Relaxed structures: P42/mnm Bi2MgO6(101) on P3221 SiO2(10-10)

1 cell of Bi2MgO6(101) on 2 of SiO2(10-10), with [010] along [1-210]; the film is strained by +1.0% and −1.1% in the plane and +0.2% along its normal. The learned potential PET-MAD placed the film on the substrate, for up to three pairs of terminations. DFT then relaxed up to 6 Å on each side of the interface, with the rest of the substrate held and the rest of the film rigid, and the same atoms of each slab alone.

The interface (24 Bi, 12 Mg, 132 O and 30 Si atoms), relaxed in r2SCAN+rVV10:
198
Lattice="4.874 0 0 0 10.7655 0 0 0 61.44" pbc="T T F"
O 4.473 4.505 6.773
O 4.473 9.888 6.773
Si 4.843 3.753 8.024
Si 4.843 9.136 8.024
O 4.135 2.419 8.566
O 4.135 7.802 8.566
O 1.075 4.196 9.12
O 1.075 9.578 9.12
O 2.128 1.178 9.71
O 2.128 6.56 9.71
Si 3.595 1.794 9.956
Si 3.595 7.177 9.956
Si 1.16 5.38 10.232
Si 1.16 10.763 10.232
O 4.555 0.599 10.462
O 4.555 5.982 10.462
O 3.562 2.972 11.058
O 3.562 8.355 11.058
O 1.696 4.76 11.615
O 1.696 10.143 11.615
Si 2.619 3.579 12.218
Si 2.619 8.961 12.218
O 1.676 2.396 12.783
O 1.676 7.778 12.783
O 3.544 4.193 13.383
O 3.544 9.575 13.383
O 4.529 1.19 13.951
O 4.529 6.573 13.951
Si 1.132 1.794 14.177
Si 1.132 7.177 14.177
Si 3.569 0 14.477
Si 3.569 5.383 14.477
O 2.092 0.604 14.703
O 2.092 5.987 14.703
O 1.107 2.984 15.272
O 1.107 8.367 15.272
O 4.112 4.779 15.87
O 4.112 10.161 15.87
Si 0.173 3.588 16.438
Si 0.173 8.971 16.438
O 4.112 2.398 17.006
O 4.112 7.781 17.006
O 1.107 4.193 17.604
O 1.107 9.575 17.604
O 2.092 1.19 18.172
O 2.092 6.573 18.172
Si 3.569 1.794 18.398
Si 3.569 7.177 18.398
Si 1.132 0 18.698
Si 1.132 5.383 18.698
O 4.529 0.604 18.924
O 4.529 5.987 18.924
O 3.544 2.984 19.493
O 3.544 8.367 19.493
O 1.675 4.779 20.091
O 1.675 10.161 20.091
Si 2.61 3.588 20.659
Si 2.61 8.971 20.659
O 1.675 2.398 21.227
O 1.675 7.781 21.227
O 3.544 4.193 21.825
O 3.544 9.575 21.825
O 4.529 1.19 22.393
O 4.529 6.573 22.393
Si 1.132 1.794 22.619
Si 1.132 7.177 22.619
Si 3.573 5.389 22.912
Si 3.581 10.758 22.932
O 2.101 0.605 23.148
O 2.092 5.98 23.128
O 1.117 2.983 23.707
O 1.064 8.316 23.757
O 4.163 4.834 24.293
O 4.158 10.171 24.318
Si 0.293 3.72 24.878
Si 0.201 8.986 24.948
O 4.217 2.642 25.616
O 4.101 7.928 25.68
O 1.351 4.387 25.884
O 1.304 9.593 25.978
O 2.205 1.29 26.702
Si 3.73 1.84 26.896
O 2.125 6.644 26.984
O 4.619 0.514 27.135
Si 3.642 7.201 27.067
Si 1.27 10.762 27.084
Si 1.179 5.348 27.188
O 4.535 5.869 27.235
O 3.733 2.653 28.313
O 3.827 8.275 28.268
O 1.435 4.399 28.484
O 1.763 10.32 28.557
Mg 2.788 1.325 29.42
Bi 2.607 8.841 29.849
O 1.035 1.795 29.904
Bi 0.109 3.672 29.877
O 3.875 5.343 29.933
O 1.524 7.082 29.871
O 3.76 10.569 30.082
O 3.758 2.364 31.198
O 1.262 9.618 31.332
O 1.479 4.212 31.369
Bi 2.548 6.037 31.381
O 3.62 7.862 31.44
Bi 0.175 0.629 31.456
O 1.602 1.366 32.754
Mg 2.568 3.167 32.81
O 1.139 6.715 32.776
Mg 0.166 8.511 32.79
O 3.566 4.949 32.881
O 4.09 10.355 32.977
O 1.615 9.168 34.141
O 1.103 3.774 34.15
Bi 2.573 0.256 34.262
Bi 0.141 5.641 34.263
O 3.523 2.109 34.366
O 4.064 7.492 34.363
O 1.088 0.892 35.617
O 1.63 6.275 35.616
Bi 0.137 2.746 35.717
Bi 2.58 8.128 35.719
O 4.05 4.613 35.846
O 3.54 9.995 35.845
O 1.646 3.405 37.032
O 1.067 8.784 37.03
Mg 2.576 5.249 37.16
Mg 0.138 10.633 37.158
O 4.086 1.713 37.286
O 3.507 7.092 37.284
O 1.612 0.502 38.471
O 1.104 5.886 38.471
Bi 2.573 2.37 38.597
Bi 0.141 7.754 38.598
O 3.523 4.223 38.701
O 4.064 9.606 38.698
O 1.088 3.006 39.953
O 1.63 8.388 39.951
Bi 0.137 4.86 40.052
Bi 2.58 10.242 40.055
O 3.54 1.344 40.18
O 4.05 6.727 40.181
O 1.067 0.132 41.365
O 1.646 5.519 41.367
Mg 0.138 1.981 41.494
Mg 2.576 7.363 41.495
O 4.086 3.826 41.621
O 3.507 9.206 41.619
O 1.612 2.616 42.806
O 1.104 8 42.806
Bi 2.573 4.483 42.932
Bi 0.141 9.868 42.933
O 4.064 0.955 43.033
O 3.523 6.337 43.036
O 1.088 5.12 44.288
O 1.63 10.502 44.286
Bi 2.58 1.59 44.39
Bi 0.137 6.974 44.387
O 3.54 3.458 44.515
O 4.05 8.841 44.516
O 1.067 2.246 45.7
O 1.646 7.632 45.702
Mg 0.138 4.095 45.829
Mg 2.576 9.476 45.83
O 3.507 0.554 45.954
O 4.086 5.94 45.956
O 1.612 4.729 47.141
O 1.104 10.114 47.141
Bi 0.141 1.216 47.268
Bi 2.573 6.597 47.267
O 4.064 3.068 47.368
O 3.523 8.45 47.371
O 1.63 1.85 48.621
O 1.088 7.233 48.623
Bi 2.58 3.704 48.725
Bi 0.137 9.088 48.722
O 3.54 5.571 48.85
O 4.05 0.189 48.851
O 1.652 9.765 49.999
O 1.055 4.343 50.084
Mg 2.574 0.84 50.163
Mg 0.126 6.174 50.154
O 4.084 8.01 50.244
O 3.518 2.677 50.319
O 1.584 6.87 51.398
Bi 2.609 8.703 51.511
O 1.157 1.427 51.578
O 3.586 10.549 51.614
Bi 0.14 3.314 51.691
O 4.107 5.213 51.915
O 1.269 9.409 52.897
Bi 0.05 0.391 53.048
O 1.705 3.923 52.963
Bi 2.381 5.85 53.012
O 3.579 7.653 53.072
O 4.134 2.29 53.302
Mg 0.239 8.261 54.142
O 1.26 6.618 54.479
O 4.385 10.094 54.642

The strained slab of P42/mnm Bi2MgO6(101) alone (24 Bi, 12 Mg and 72 O atoms), relaxed in r2SCAN+rVV10:
108
Lattice="4.874 0 0 0 10.7655 0 0 0 40.32" pbc="T T F"
O 1.962 10.024 7.008
O 3.719 2.751 7.178
Mg 2.694 1.102 7.506
O 1.687 7.071 8.367
O 1.156 1.711 8.588
Bi 2.486 8.967 8.602
Bi 4.826 3.507 8.653
O 4.145 5.425 8.703
O 3.716 10.709 8.763
O 1.672 4.15 9.746
Bi 2.586 6.048 9.964
Bi 0.178 0.651 10.139
O 3.598 7.932 10.071
O 1.171 9.579 10.055
O 4.022 2.485 10.259
O 1.089 6.678 11.344
O 1.639 1.35 11.423
Mg 2.563 3.185 11.493
Mg 0.142 8.515 11.488
O 3.495 5.012 11.579
O 4.091 10.357 11.661
O 1.087 3.787 12.787
O 1.619 9.161 12.816
Bi 2.577 0.268 12.928
Bi 0.145 5.653 12.929
O 3.527 2.121 13.032
O 4.068 7.505 13.028
O 1.091 0.904 14.283
O 1.634 6.287 14.281
Bi 0.141 2.759 14.383
Bi 2.584 8.14 14.385
O 4.054 4.625 14.511
O 3.543 10.008 14.51
O 1.649 3.417 15.697
O 1.071 8.796 15.695
Mg 2.58 5.261 15.825
Mg 0.142 10.645 15.824
O 3.511 7.104 15.95
O 4.09 1.725 15.951
O 1.616 0.514 17.136
O 1.108 5.898 17.137
Bi 2.577 2.382 17.263
Bi 0.145 7.767 17.264
O 3.527 4.235 17.367
O 4.068 9.618 17.363
O 1.091 3.018 18.618
O 1.634 8.4 18.616
Bi 0.141 4.872 18.718
Bi 2.584 10.254 18.72
O 3.543 1.356 18.845
O 4.054 6.739 18.846
O 1.071 0.144 20.03
O 1.649 5.531 20.032
Mg 0.142 1.993 20.159
Mg 2.58 7.375 20.16
O 4.09 3.839 20.286
O 3.511 9.218 20.285
O 1.616 2.628 21.471
O 1.108 8.012 21.471
Bi 2.577 4.495 21.598
Bi 0.145 9.88 21.599
O 4.068 0.967 21.698
O 3.527 6.349 21.702
O 1.091 5.132 22.953
O 1.634 10.514 22.951
Bi 2.584 1.603 23.055
Bi 0.141 6.986 23.053
O 3.543 3.47 23.18
O 4.054 8.853 23.181
O 1.071 2.258 24.365
O 1.649 7.645 24.367
Mg 0.142 4.107 24.494
Mg 2.58 9.489 24.495
O 3.511 0.566 24.62
O 4.09 5.952 24.621
O 1.616 4.742 25.806
O 1.108 10.126 25.807
Bi 0.145 1.229 25.934
Bi 2.577 6.609 25.933
O 4.068 3.08 26.033
O 3.527 8.463 26.037
O 1.634 1.863 27.286
O 1.091 7.246 27.288
Bi 2.584 3.716 27.39
Bi 0.141 9.1 27.388
O 4.054 0.201 27.516
O 3.543 5.583 27.515
O 1.059 4.355 28.749
O 1.656 9.777 28.664
Mg 2.578 0.853 28.828
Mg 0.129 6.186 28.819
O 4.088 8.022 28.91
O 3.522 2.689 28.985
O 1.588 6.882 30.063
O 1.161 1.439 30.243
Bi 2.613 8.715 30.176
O 3.59 10.561 30.279
Bi 0.144 3.326 30.356
O 4.111 5.225 30.581
O 1.709 3.935 31.629
O 1.273 9.421 31.562
Bi 0.053 0.403 31.714
Bi 2.385 5.862 31.678
O 3.582 7.666 31.737
O 4.138 2.302 31.967
Mg 0.242 8.273 32.808
O 1.264 6.63 33.145
O 4.389 10.106 33.308

The interface (24 Bi, 12 Mg, 132 O and 30 Si atoms), relaxed in r2SCAN+rVV10:
198
Lattice="4.874 0 0 0 10.7655 0 0 0 60.48" pbc="T T F"
O 4.473 4.505 6.595
O 4.473 9.888 6.595
Si 4.843 3.753 7.846
Si 4.843 9.136 7.846
O 4.135 2.419 8.388
O 4.135 7.802 8.388
O 1.075 4.196 8.942
O 1.075 9.578 8.942
O 2.128 1.178 9.532
O 2.128 6.56 9.532
Si 3.595 1.794 9.778
Si 3.595 7.177 9.778
Si 1.16 5.38 10.054
Si 1.16 10.763 10.054
O 4.555 0.599 10.284
O 4.555 5.982 10.284
O 3.562 2.972 10.88
O 3.562 8.355 10.88
O 1.696 4.76 11.437
O 1.696 10.143 11.437
Si 2.619 3.579 12.04
Si 2.619 8.961 12.04
O 1.676 2.396 12.605
O 1.676 7.778 12.605
O 3.544 4.193 13.205
O 3.544 9.575 13.205
O 4.529 1.19 13.774
O 4.529 6.573 13.774
Si 1.132 1.794 14
Si 1.132 7.177 14
Si 3.569 0 14.3
Si 3.569 5.383 14.3
O 2.092 0.604 14.526
O 2.092 5.987 14.526
O 1.107 2.984 15.094
O 1.107 8.367 15.094
O 4.112 4.779 15.692
O 4.112 10.161 15.692
Si 0.173 3.588 16.26
Si 0.173 8.971 16.26
O 4.112 2.398 16.828
O 4.112 7.781 16.828
O 1.107 4.193 17.426
O 1.107 9.575 17.426
O 2.092 1.19 17.995
O 2.092 6.573 17.995
Si 3.569 1.794 18.221
Si 3.569 7.177 18.221
Si 1.132 0 18.521
Si 1.132 5.383 18.521
O 4.529 0.604 18.747
O 4.529 5.987 18.747
O 3.544 2.984 19.315
O 3.544 8.367 19.315
O 1.675 4.779 19.913
O 1.675 10.161 19.913
Si 2.61 3.588 20.481
Si 2.61 8.971 20.481
O 1.675 2.398 21.049
O 1.675 7.781 21.049
O 3.544 4.193 21.647
O 3.544 9.575 21.647
O 4.529 1.19 22.216
O 4.529 6.573 22.216
Si 1.132 1.794 22.442
Si 1.132 7.177 22.442
Si 3.573 0.002 22.74
Si 3.57 5.386 22.748
O 2.093 0.602 22.962
O 2.086 5.977 22.954
O 1.133 8.377 23.525
O 1.057 2.948 23.573
O 4.124 4.794 24.141
O 4.132 10.161 24.119
Si 0.044 3.505 24.709
Si 0.134 8.922 24.67
O 3.826 2.341 25.051
O 4.021 7.698 25.058
O 1.006 9.427 25.945
O 0.937 3.959 25.99
O 2.203 6.281 26.323
Si 3.307 1.746 26.478
Si 3.572 7.101 26.496
O 1.802 1.131 26.616
O 4.217 0.487 26.834
Si 1.156 5.233 26.977
Si 0.814 10.654 26.995
O 4.667 6.069 27.058
O 3.437 3.071 27.42
O 3.464 8.39 27.495
O 1.581 4.823 28.516
O 0.841 10.11 28.554
Bi 2.45 3.02 29.229
Bi 4.64 8.385 29.216
O 3.03 1.16 29.465
O 4.088 6.557 29.636
O 0.613 2.644 30.202
O 1.587 8 30.238
Mg 4.714 0.723 30.485
Mg 2.347 6.104 30.494
O 3.148 4.243 30.715
O 3.936 9.629 30.688
O 1.394 0.132 31.761
O 0.829 5.493 31.782
Bi 4.762 3.631 31.945
Bi 2.321 9.015 31.929
O 3.91 1.744 32.131
O 3.133 7.118 32.19
O 1.453 3.025 33.201
O 0.747 8.423 33.194
Bi 2.333 1.14 33.39
Bi 4.751 6.532 33.387
O 3.84 4.645 33.539
O 3.247 10.03 33.53
O 0.814 0.504 34.689
O 1.392 5.883 34.692
Mg 2.322 4.039 34.819
Mg 4.758 9.421 34.818
O 3.253 2.196 34.944
O 3.832 7.575 34.946
O 0.85 3.402 36.131
O 1.358 8.786 36.131
Bi 4.761 1.534 36.258
Bi 2.319 6.918 36.257
O 3.269 5.065 36.361
O 3.81 10.447 36.358
O 1.376 0.9 37.611
O 0.834 6.282 37.612
Bi 4.757 4.428 37.712
Bi 2.326 9.812 37.714
O 3.796 2.561 37.841
O 3.286 7.944 37.84
O 1.392 3.769 39.027
O 0.814 9.156 39.024
Mg 2.322 1.925 39.154
Mg 4.758 7.307 39.153
O 3.253 0.082 39.279
O 3.832 5.462 39.281
O 0.85 1.288 40.466
O 1.358 6.672 40.466
Bi 2.319 4.805 40.592
Bi 4.761 10.185 40.593
O 3.269 2.951 40.696
O 3.81 8.334 40.693
O 0.834 4.168 41.947
O 1.376 9.552 41.946
Bi 4.757 2.314 42.047
Bi 2.326 7.698 42.049
O 3.796 0.447 42.176
O 3.286 5.83 42.175
O 1.392 1.656 43.362
O 0.814 7.042 43.36
Mg 4.758 5.193 43.488
Mg 2.322 10.577 43.489
O 3.832 3.348 43.616
O 3.253 8.734 43.614
O 1.358 4.559 44.801
O 0.85 9.94 44.801
Bi 2.319 2.691 44.927
Bi 4.761 8.072 44.928
O 3.269 0.838 45.031
O 3.81 6.22 45.028
O 0.834 2.055 46.282
O 1.376 7.438 46.281
Bi 4.757 0.2 46.382
Bi 2.326 5.584 46.384
O 3.286 3.717 46.51
O 3.796 9.099 46.511
O 0.814 4.928 47.695
O 1.392 10.307 47.697
Mg 4.758 3.08 47.823
Mg 2.322 8.463 47.825
O 3.253 6.62 47.949
O 3.832 1.234 47.951
O 1.373 2.451 49.114
O 0.836 7.832 49.115
Bi 2.32 0.588 49.262
O 3.809 4.113 49.33
Bi 4.761 5.97 49.264
O 3.27 9.495 49.332
Bi 2.358 3.474 50.667
O 1.306 5.29 50.694
Bi 4.726 8.857 50.666
O 0.901 10.674 50.692
O 3.347 1.622 50.818
O 3.733 7.007 50.818
O 0.974 2.7 52.007
O 1.23 8.08 52.012
O 3.339 4.57 52.194
O 3.744 9.951 52.194
Mg 4.801 0.944 52.269
Mg 2.275 6.326 52.273
Bi 4.844 3.841 53.403
Bi 2.235 9.225 53.404
O 1.177 0.046 53.79
O 1.033 5.422 53.795
O 4.007 2.133 53.873
O 3.066 7.514 53.878

The strained slab of P42/mnm Bi2MgO6(101) alone (24 Bi, 12 Mg and 72 O atoms), relaxed in r2SCAN+rVV10:
108
Lattice="4.874 0 0 0 10.7655 0 0 0 38.4" pbc="T T F"
O 1.608 4.986 6.643
O 0.615 10.368 6.642
O 3.462 1.672 6.739
O 3.635 7.053 6.74
Bi 2.426 3.273 7.117
Bi 4.67 8.655 7.117
Mg 4.711 0.794 8.238
Mg 2.386 6.177 8.239
O 0.904 2.554 8.318
O 1.319 7.937 8.319
O 3.42 4.408 8.522
O 3.678 9.791 8.522
O 1.303 0.116 9.702
O 0.92 5.498 9.701
O 3.757 1.823 9.84
O 3.34 7.206 9.84
Bi 4.809 3.642 9.851
Bi 2.289 9.025 9.851
O 1.388 3.006 11.188
O 0.837 8.388 11.188
Bi 2.334 1.147 11.252
Bi 4.764 6.529 11.251
O 3.825 4.665 11.411
O 3.272 10.048 11.411
O 0.822 0.502 12.568
O 1.399 5.881 12.571
Mg 2.33 4.037 12.698
Mg 4.766 9.419 12.697
O 3.261 2.194 12.823
O 3.84 7.573 12.824
O 0.858 3.4 14.01
O 1.366 8.784 14.01
Bi 4.769 1.531 14.137
Bi 2.327 6.916 14.136
O 3.277 5.063 14.24
O 3.818 10.445 14.237
O 1.384 0.897 15.49
O 0.842 6.28 15.491
Bi 4.765 4.426 15.591
Bi 2.334 9.809 15.593
O 3.804 2.559 15.72
O 3.294 7.942 15.719
O 1.399 3.767 16.906
O 0.822 9.153 16.903
Mg 2.33 1.923 17.034
Mg 4.766 7.305 17.032
O 3.261 0.08 17.158
O 3.84 5.459 17.16
O 0.858 1.286 18.345
O 1.366 6.67 18.345
Bi 2.327 4.802 18.471
Bi 4.769 10.183 18.472
O 3.277 2.949 18.575
O 3.818 8.331 18.572
O 0.842 4.166 19.826
O 1.384 9.549 19.825
Bi 4.765 2.312 19.926
Bi 2.334 7.695 19.928
O 3.804 0.445 20.055
O 3.294 5.828 20.054
O 1.399 1.653 21.241
O 0.822 7.04 21.238
Mg 4.766 5.191 21.367
Mg 2.33 10.575 21.369
O 3.84 3.346 21.494
O 3.261 8.732 21.493
O 1.366 4.556 22.68
O 0.858 9.938 22.68
Bi 2.327 2.689 22.806
Bi 4.769 8.069 22.807
O 3.277 0.835 22.91
O 3.818 6.218 22.907
O 0.842 2.052 24.161
O 1.384 7.435 24.16
Bi 4.765 0.198 24.261
Bi 2.334 5.582 24.263
O 3.294 3.715 24.389
O 3.804 9.097 24.39
O 0.822 4.926 25.573
O 1.399 10.305 25.576
Mg 4.766 3.077 25.702
Mg 2.33 8.461 25.703
O 3.84 1.232 25.83
O 3.261 6.618 25.828
O 1.381 2.448 26.993
O 0.844 7.83 26.994
Bi 2.328 0.586 27.14
Bi 4.769 5.968 27.143
O 3.817 4.111 27.209
O 3.278 9.493 27.211
Bi 2.366 3.472 28.546
Bi 4.734 8.855 28.546
O 1.314 5.288 28.573
O 0.909 10.672 28.571
O 3.355 1.62 28.697
O 3.74 7.004 28.697
O 0.982 2.697 29.886
O 1.238 8.078 29.89
Mg 4.809 0.942 30.148
O 3.347 4.568 30.073
O 3.752 9.948 30.073
Mg 2.283 6.323 30.152
Bi 4.852 3.839 31.282
Bi 2.243 9.223 31.283
O 1.185 0.044 31.669
O 1.041 5.42 31.674
O 4.015 2.131 31.752
O 3.074 7.512 31.757

The interface (24 Bi, 12 Mg, 132 O and 30 Si atoms), relaxed in r2SCAN+rVV10:
198
Lattice="4.874 0 0 0 10.7655 0 0 0 60.48" pbc="T T F"
O 0.984 3.945 7.047
O 0.984 9.328 7.047
O 2.753 0.761 7.286
O 2.753 6.143 7.286
Si 1.468 5.165 7.836
Si 1.468 10.547 7.836
O 0.406 1.032 8.143
Si 3.839 1.584 8.054
O 0.406 6.415 8.143
Si 3.839 6.967 8.054
O 3.558 2.802 8.998
O 3.558 8.185 8.998
O 1.97 4.863 9.401
O 1.97 10.246 9.401
Si 2.636 3.586 10.096
Si 2.636 8.969 10.096
O 1.626 2.47 10.671
O 1.626 7.852 10.671
O 3.572 4.16 11.282
O 3.572 9.543 11.282
O 4.532 1.18 11.805
O 4.532 6.563 11.805
Si 1.129 1.802 12.05
Si 1.129 7.185 12.05
Si 3.569 0 12.351
Si 3.569 5.383 12.351
O 2.092 0.604 12.577
O 2.092 5.987 12.577
O 1.107 2.984 13.145
O 1.107 8.367 13.145
O 4.112 4.779 13.743
O 4.112 10.161 13.743
Si 0.173 3.588 14.312
Si 0.173 8.971 14.312
O 4.112 2.398 14.88
O 4.112 7.781 14.88
O 1.107 4.193 15.478
O 1.107 9.575 15.478
O 2.092 1.19 16.046
O 2.092 6.573 16.046
Si 3.569 1.794 16.272
Si 3.569 7.177 16.272
Si 1.132 0 16.572
Si 1.132 5.383 16.572
O 4.529 0.604 16.798
O 4.529 5.987 16.798
O 3.544 2.984 17.366
O 3.544 8.367 17.366
O 1.675 4.779 17.964
O 1.675 10.161 17.964
Si 2.61 3.588 18.533
Si 2.61 8.971 18.533
O 1.675 2.398 19.101
O 1.675 7.781 19.101
O 3.544 4.193 19.699
O 3.544 9.575 19.699
O 4.529 1.19 20.267
O 4.529 6.573 20.267
Si 1.132 1.794 20.493
Si 1.132 7.177 20.493
Si 3.569 0 20.793
Si 3.569 5.383 20.793
O 2.092 0.604 21.019
O 2.092 5.987 21.019
O 1.107 2.984 21.587
O 1.107 8.367 21.587
O 4.146 4.799 22.179
O 4.123 10.169 22.184
Si 0.173 8.965 22.749
Si 0.205 3.619 22.775
O 4.125 7.786 23.329
O 4.102 2.504 23.41
O 1.166 4.201 23.93
O 1.121 9.531 23.916
O 2.051 1.181 24.272
O 2.141 6.586 24.407
Si 3.498 1.755 24.697
Si 3.609 7.172 24.726
Si 1.126 0.028 24.918
Si 1.208 5.419 25.004
O 4.501 0.566 25.15
O 4.575 5.965 25.213
O 3.524 8.343 25.853
O 3.308 2.688 26
O 1.796 10.294 26.298
O 1.899 4.865 26.361
Si 2.347 8.881 26.837
O 1.229 7.66 26.913
Si 2.3 3.455 27.04
O 1.044 2.492 27.296
O 3.305 3.601 28.358
O 2.7 8.975 28.433
Bi 4.492 1.847 28.684
O 0.192 10.75 28.684
O 0.843 5.248 28.83
Bi 1.587 7.051 28.853
O 2.704 1.281 29.826
O 3.35 6.61 29.863
Mg 1.808 10.177 29.903
Mg 4.202 4.748 30.038
O 0.803 8.36 30.214
O 0.249 2.948 30.285
O 2.732 4.167 31.338
O 3.254 9.544 31.343
Bi 1.844 2.263 31.467
Bi 4.181 7.675 31.517
O 0.885 0.406 31.575
O 0.274 5.824 31.606
O 3.331 1.668 32.803
O 2.676 7.039 32.795
Bi 1.766 5.154 32.941
Bi 4.253 10.566 32.922
O 0.874 3.276 33.072
O 0.278 8.681 33.091
O 3.304 4.532 34.237
O 2.726 9.918 34.235
Mg 4.235 2.688 34.365
Mg 1.796 8.069 34.364
O 0.291 0.845 34.489
O 0.87 6.224 34.491
O 2.762 2.05 35.676
O 3.27 7.434 35.676
Bi 1.799 0.182 35.803
Bi 4.231 5.567 35.802
O 0.307 3.714 35.906
O 0.848 9.096 35.903
O 2.746 4.931 37.158
O 3.288 10.314 37.156
Bi 1.795 3.076 37.257
Bi 4.238 8.46 37.26
O 0.834 1.209 37.386
O 0.324 6.593 37.385
O 3.304 2.418 38.572
O 2.726 7.804 38.57
Mg 4.235 0.574 38.7
Mg 1.796 5.955 38.699
O 0.87 4.11 38.826
O 0.291 9.496 38.824
O 3.27 5.321 40.011
O 2.762 10.702 40.011
Bi 4.231 3.453 40.137
Bi 1.799 8.834 40.138
O 0.307 1.6 40.241
O 0.848 6.982 40.238
O 2.746 2.817 41.493
O 3.288 8.2 41.491
Bi 1.795 0.963 41.592
Bi 4.238 6.346 41.595
O 0.324 4.479 41.72
O 0.834 9.861 41.721
O 3.304 0.304 42.907
O 2.726 5.69 42.905
Mg 1.796 3.842 43.034
Mg 4.235 9.226 43.035
O 0.87 1.996 43.161
O 0.291 7.383 43.159
O 3.27 3.207 44.346
O 2.762 8.588 44.346
Bi 4.231 1.339 44.472
Bi 1.799 6.72 44.473
O 0.848 4.868 44.573
O 0.307 10.252 44.576
O 2.746 0.703 45.828
O 3.288 6.086 45.826
Bi 4.238 4.232 45.93
Bi 1.795 9.614 45.927
O 0.324 2.365 46.055
O 0.834 7.747 46.056
O 2.726 3.577 47.24
O 3.304 8.956 47.242
Mg 1.796 1.728 47.369
Mg 4.235 7.112 47.37
O 0.291 5.269 47.494
O 0.87 10.648 47.496
O 3.285 1.099 48.659
O 2.748 6.481 48.661
Bi 1.799 4.619 48.809
Bi 4.232 10.002 48.807
O 0.848 2.761 48.875
O 0.308 8.144 48.878
Bi 4.27 2.123 50.213
O 3.218 3.938 50.239
Bi 1.764 7.506 50.212
O 2.813 9.322 50.237
O 0.385 0.27 50.363
O 0.771 5.655 50.363
O 2.886 1.348 51.552
O 3.142 6.728 51.557
O 0.377 3.219 51.739
O 0.782 8.599 51.739
Mg 4.188 4.974 51.818
Mg 1.839 10.358 51.814
Bi 1.882 2.489 52.949
Bi 4.147 7.873 52.949
O 2.945 4.071 53.34
O 3.089 9.46 53.335
O 1.045 0.781 53.418
O 0.104 6.163 53.423
